Relaxed surfaces of GeSiF6 (C2/c)

Miller indices refer to the conventional cell with roughly a = 8.9 Å, b = 4.7 Å, c = 8.9 Å, beta = 103.0°. A slab's termination, or an adsorbate's site, needn't be the most stable one. Unless it was free, the lattice is the bulk crystal's, which may come from another functional.

A (001) slab (24 F, 4 Ge and 4 Si atoms), relaxed in r2SCAN+rVV10 with the first 14 atoms held:
32
Lattice="4.7004 0 0 -2.3502 4.4962 0 0 0 31.1205" pbc="T T F"
F 2.526 3.167 12.22
Si 1.175 2.248 12.362
F -0.176 1.329 12.504
F 0.47 3.492 13.382
F 1.838 1.489 13.731
Ge -1.06 4.002 14.558
F -0.512 2.02 15.386
F 2.82 0.017 15.735
F 2.175 2.179 16.612
Si 3.525 1.261 16.754
F 0.176 0.342 16.897
F -0.47 2.505 17.774
F 2.862 0.502 18.123
Ge 1.06 3.015 18.951
F 2.057 1.847 6.104
F 2.238 4.335 6.68
F -0.435 2.763 6.871
Si 2.722 2.898 7.041
F 2.297 2.606 8.527
F -0.366 4.411 8.954
Ge 3.281 0.334 10.08
F 0.498 3.049 10.983
F 1.846 1.044 11.305
F 0.5 0.999 19.749
F -0.423 3.545 20.164
F 2.533 1.276 20.898
Si 1.201 0.321 21.139
F 2.253 3.847 21.359
F 0.444 1.528 22.123
F -0.356 4.218 22.528
Ge 3.402 1.264 23.278
F 1.856 4.451 24.116

A (20-1) slab (72 F, 12 Ge and 12 Si atoms), relaxed in r2SCAN+rVV10 with the first 38 atoms held:
96
Lattice="4.7004 0 0 0 18.2789 0 0 0 26.8651" pbc="T T F"
F 0.512 0.983 11.245
F 2.862 10.122 11.245
Ge 3.641 4.684 11.272
F 0.512 8.385 11.299
Ge 1.291 13.823 11.272
F 2.862 17.524 11.299
F 2.526 2.206 11.43
F 0.47 3.412 11.438
F 0.176 11.345 11.43
F 2.82 12.552 11.438
Si 1.175 2.089 12.352
Si 3.525 11.228 12.352
F 1.88 0.766 13.266
F 4.525 1.972 13.274
F 4.23 9.905 13.266
F 2.175 11.111 13.274
F 4.188 4.932 13.406
Ge 1.06 8.633 13.433
F 1.838 14.072 13.406
Ge 3.41 17.773 13.433
F 1.838 3.195 13.459
F 4.188 12.334 13.459
F 2.175 6.155 13.591
F 4.23 7.362 13.599
F 4.525 15.295 13.591
F 1.88 16.501 13.599
Si 3.525 6.038 14.513
Si 1.175 15.178 14.513
F 2.82 4.715 15.427
F 0.176 5.922 15.435
F 0.47 13.854 15.427
F 2.526 15.061 15.435
Ge 1.291 3.443 15.593
F 2.862 7.144 15.62
F 0.512 8.882 15.566
Ge 3.641 12.583 15.593
F 0.512 16.284 15.62
F 2.862 18.021 15.566
F 4.46 3.667 6.159
F 1.944 12.708 6.415
F 0.574 14.788 6.749
F 3.391 5.907 6.82
Ge 1.98 7 6.886
F 3.022 8.492 7.137
F 1.101 17.896 7.152
Si 1.029 13.466 7.423
Si 3.765 3.462 7.529
F 2.206 3.582 7.488
F 4.486 12.597 7.802
F 4.05 1.97 7.953
F 2.044 11.059 8.632
F 4.35 4.319 8.713
F 1.826 13.784 8.746
Ge 1.402 0.21 8.761
F 1.861 6.276 8.997
Ge 3.365 9.938 8.988
F 4.109 15.246 9.206
F 4.509 7.395 9.263
F 2.147 16.597 9.262
F 4.27 17.677 9.302
F 1.839 8.649 9.357
Si 1.164 7.311 10.165
Si 3.569 16.412 10.212
F 0.442 5.902 11.028
F 2.487 7.085 11.12
F 2.707 15.114 11.137
F 0.162 16.246 11.205
F 0.162 1.021 15.66
F 2.707 2.153 15.728
F 2.487 10.181 15.745
F 0.442 11.365 15.837
Si 3.569 0.855 16.653
Si 1.164 9.955 16.7
F 1.839 8.617 17.508
F 2.147 0.669 17.603
F 4.509 9.872 17.602
F 4.27 17.868 17.563
F 4.109 2.02 17.659
Ge 3.365 7.329 17.877
F 1.861 10.991 17.868
F 1.826 3.483 18.119
Ge 1.402 17.057 18.104
F 2.044 6.207 18.233
F 4.35 12.947 18.152
F 4.05 15.296 18.912
F 4.486 4.67 19.063
Si 3.765 13.805 19.336
Si 1.029 3.801 19.442
F 2.206 13.685 19.377
F 3.022 8.775 19.728
F 1.101 17.65 19.713
Ge 1.98 10.266 19.979
F 3.391 11.359 20.045
F 0.574 2.478 20.117
F 1.944 4.558 20.45
F 4.46 13.6 20.706

A (10-1) slab (36 F, 6 Ge and 6 Si atoms), relaxed in r2SCAN+rVV10 with the first 16 atoms held:
48
Lattice="4.7004 0 0 0 11.2436 0 0 0 23.8206" pbc="T T F"
F 2.862 0.817 10.463
F 4.188 6.439 10.463
F 0.176 1.875 11.104
F 2.175 7.497 11.104
F 2.82 2.985 11.575
F 4.23 8.607 11.575
Si 3.525 1.412 11.91
Ge 1.291 4.223 11.91
Si 3.525 7.034 11.91
Ge 1.06 9.845 11.91
F 2.82 5.461 12.246
F 4.23 11.083 12.246
F 2.175 0.95 12.717
F 0.176 6.572 12.717
F 4.188 2.008 13.358
F 2.862 7.63 13.358
F 0.556 3.563 7.05
F 1.794 9.185 7.05
F 2.527 4.767 7.656
F 4.524 10.389 7.656
F 1.926 0.196 8.095
F 0.424 5.818 8.095
Si 1.173 4.205 8.396
Si 1.177 9.826 8.396
Ge 3.415 1.354 8.527
Ge 3.635 6.976 8.527
F 1.962 2.662 8.817
F 0.388 8.284 8.817
F 4.563 3.771 9.302
F 2.488 9.393 9.302
F 1.837 4.854 9.876
F 0.513 10.476 9.876
F 1.837 3.593 13.944
F 0.513 9.214 13.944
F 4.563 4.675 14.518
F 2.488 10.297 14.518
F 0.388 0.162 15.004
F 1.962 5.784 15.004
Ge 3.635 1.471 15.293
Ge 3.415 7.092 15.293
Si 1.173 4.242 15.425
Si 1.177 9.864 15.425
F 0.424 2.629 15.726
F 1.926 8.25 15.726
F 2.527 3.679 16.164
F 4.524 9.301 16.164
F 0.556 4.883 16.77
F 1.794 10.505 16.77

A (111) slab (36 F, 6 Ge and 6 Si atoms), relaxed in r2SCAN+rVV10 with the first 16 atoms held:
48
Lattice="5.0734 0 0 0.4273 10.148 0 0 0 24.2123" pbc="T T F"
F 3.063 5.835 10.556
F 3.437 1.978 10.773
F 5.033 10.124 11.217
F 5.279 6.38 11.367
F 2.197 0.136 11.638
F 3.473 7.772 11.978
Ge 1.463 8.705 12.018
Si 3.625 1.043 12.106
Si 3.839 6.117 12.106
Ge 1.142 3.528 12.195
F 4.205 4.462 12.234
F 5.054 1.95 12.575
F 2.399 5.854 12.845
F 2.646 2.11 12.995
F 3.814 0.107 13.44
F 4.615 6.398 13.656
F 5.271 7.86 6.991
F 0.477 4.028 7.15
F 1.714 2.035 7.584
F 2.32 8.678 7.847
F 4.328 2.17 8.063
Si 0.85 8.213 8.414
F 5.423 9.852 8.44
Si 0.748 3.144 8.468
Ge 3.33 5.745 8.595
Ge 3.137 0.799 8.706
F 1.457 6.59 8.654
F 2.175 4.023 8.902
F 4.561 7.79 9.275
F 4.865 4.147 9.421
F 0.963 2.138 9.78
F 1.63 8.524 10.107
F 0.974 3.71 14.105
F 1.642 10.095 14.432
F 2.813 8.086 14.791
F 3.117 4.443 14.937
F 0.43 8.21 15.31
Ge 4.114 1.286 15.506
F 1.148 5.643 15.559
Ge 4.349 6.488 15.617
Si 1.857 9.09 15.744
F 2.256 2.381 15.773
Si 1.754 4.02 15.798
F 3.35 10.064 16.149
F 0.284 3.555 16.366
F 0.464 0.051 16.628
F 2.128 8.205 17.062
F 2.407 4.374 17.221

A (100) slab (144 F, 24 Ge and 24 Si atoms), relaxed in r2SCAN+rVV10 with the first 64 atoms held:
192
Lattice="9.004 0 0 0 18.8014 0 0 0 26.4881" pbc="T T F"
F 3.669 2.175 11.337
F 8.171 2.526 11.337
F 3.669 6.875 11.337
F 8.171 7.226 11.337
F 3.669 11.575 11.337
F 8.171 11.926 11.337
F 3.669 16.276 11.337
F 8.171 16.627 11.337
F 7.009 0.512 11.761
F 2.507 4.188 11.761
F 7.009 5.213 11.761
F 2.507 8.888 11.761
F 7.009 9.913 11.761
F 2.507 13.589 11.761
F 7.009 14.613 11.761
F 2.507 18.289 11.761
Si 8.511 1.175 12.202
Si 4.009 3.525 12.202
Si 8.511 5.875 12.202
Si 4.009 8.226 12.202
Si 8.511 10.576 12.202
Si 4.009 12.926 12.202
Si 8.511 15.276 12.202
Si 4.009 17.626 12.202
F 1.009 1.838 12.642
F 5.511 2.862 12.642
F 1.009 6.538 12.642
F 5.511 7.563 12.642
F 1.009 11.239 12.642
F 5.511 12.263 12.642
F 1.009 15.939 12.642
F 5.511 16.964 12.642
F 4.349 0.176 13.067
F 8.851 4.525 13.067
F 4.349 4.876 13.067
F 8.851 9.225 13.067
F 4.349 9.576 13.067
F 8.851 13.925 13.067
F 4.349 14.277 13.067
F 8.851 18.626 13.067
F 7.789 1.88 13.639
F 3.287 2.82 13.639
F 7.789 6.58 13.639
F 3.287 7.521 13.639
F 7.789 11.281 13.639
F 3.287 12.221 13.639
F 7.789 15.981 13.639
F 3.287 16.921 13.639
Ge 2.251 1.291 14.395
Ge 6.753 3.41 14.395
Ge 2.251 5.991 14.395
Ge 6.753 8.11 14.395
Ge 2.251 10.691 14.395
Ge 6.753 12.811 14.395
Ge 2.251 15.392 14.395
Ge 6.753 17.511 14.395
F 5.717 1.88 15.151
F 1.215 2.82 15.151
F 5.717 6.58 15.151
F 1.215 7.521 15.151
F 5.717 11.281 15.151
F 1.215 12.221 15.151
F 5.717 15.981 15.151
F 1.215 16.921 15.151
F 0.971 1.434 5.589
F 5.47 7.949 5.603
F 0.971 10.839 5.596
F 5.463 17.357 5.6
F 3.292 0.668 6.268
F 7.787 8.734 6.272
F 3.291 10.068 6.271
F 7.784 18.134 6.266
F 7.639 4.027 6.546
F 3.137 5.37 6.546
F 7.642 13.429 6.546
F 3.137 14.769 6.546
Si 1.951 1.257 6.787
Si 6.453 8.135 6.797
Si 1.953 10.66 6.792
Si 6.449 17.539 6.792
F 2.144 2.665 7.45
F 6.658 6.73 7.461
F 2.15 12.067 7.455
F 6.651 16.133 7.455
F 5.816 2.833 7.586
F 1.312 6.562 7.588
F 5.818 12.235 7.585
F 1.316 15.966 7.587
F 1.263 0.292 7.818
F 5.761 9.099 7.828
F 1.265 9.695 7.824
F 5.763 18.503 7.826
Si 7.301 3.367 7.928
Si 2.8 6.031 7.927
Si 7.303 12.769 7.927
Si 2.802 15.432 7.928
F 7.896 1.932 8.293
F 3.392 7.466 8.289
F 7.898 11.335 8.293
F 3.397 16.866 8.29
F 8.93 3.999 8.516
F 4.429 5.402 8.515
F 8.933 13.401 8.516
F 4.43 14.799 8.515
F 3.538 0.994 9.008
F 8.044 8.409 9.008
F 3.541 10.394 9.009
F 8.043 17.807 9.007
F 6.759 4.315 9.151
F 2.259 5.081 9.151
F 6.762 13.717 9.151
F 2.259 14.485 9.153
Ge 5.071 1.222 9.849
Ge 0.571 17.579 9.85
Ge 0.573 8.179 9.85
Ge 5.075 10.623 9.85
Ge 0.997 3.477 10.086
Ge 5.5 5.923 10.088
Ge 0.998 12.879 10.086
Ge 5.5 15.323 10.087
F 0.258 0.524 10.751
F 4.724 4.231 10.76
F 0.222 5.17 10.76
F 4.76 8.876 10.751
F 0.258 9.925 10.752
F 4.725 13.631 10.76
F 0.222 14.571 10.76
F 4.759 18.277 10.751
F 0.128 0.153 15.725
F 4.631 4.545 15.718
F 0.128 4.855 15.718
F 4.629 9.248 15.725
F 0.128 9.553 15.725
F 4.631 13.946 15.718
F 0.128 14.256 15.718
F 4.629 18.649 15.725
F 3.501 1.897 16.139
F 7.999 2.811 16.132
F 3.496 6.589 16.132
F 8.002 7.505 16.138
F 3.501 11.297 16.139
F 7.999 12.212 16.132
F 3.496 15.989 16.132
F 8.002 16.906 16.138
Si 4.968 1.195 16.594
Si 0.464 3.509 16.591
Si 4.966 5.892 16.592
Si 0.466 8.206 16.594
Si 4.968 10.595 16.594
Si 0.464 12.909 16.591
Si 4.966 15.293 16.592
Si 0.466 17.607 16.594
F 6.494 0.474 17.016
F 1.989 4.227 17.014
F 6.492 5.175 17.014
F 1.992 8.925 17.016
F 6.493 9.875 17.016
F 1.989 13.627 17.014
F 6.492 14.576 17.014
F 1.993 18.326 17.016
F 0.891 2.198 17.466
F 5.401 2.505 17.468
F 0.897 6.895 17.467
F 5.392 7.203 17.466
F 0.891 11.599 17.466
F 5.401 11.905 17.468
F 0.898 16.296 17.467
F 5.392 16.604 17.466
F 4.246 0.517 18.011
F 8.745 4.19 18.005
F 4.243 5.21 18.004
F 8.748 8.885 18.01
F 4.246 9.917 18.011
F 8.745 13.59 18.005
F 4.243 14.611 18.005
F 8.748 18.285 18.01
Ge 7.523 0.951 18.729
Ge 3.02 3.743 18.727
Ge 7.522 5.656 18.727
Ge 3.021 8.452 18.73
Ge 7.523 10.352 18.729
Ge 3.02 13.143 18.726
Ge 7.522 15.057 18.727
Ge 3.021 17.853 18.73
F 2.123 0.301 19.574
F 6.626 4.408 19.575
F 2.124 4.99 19.575
F 6.626 9.104 19.575
F 2.123 9.702 19.574
F 6.626 13.809 19.575
F 2.124 14.39 19.576
F 6.626 18.504 19.575
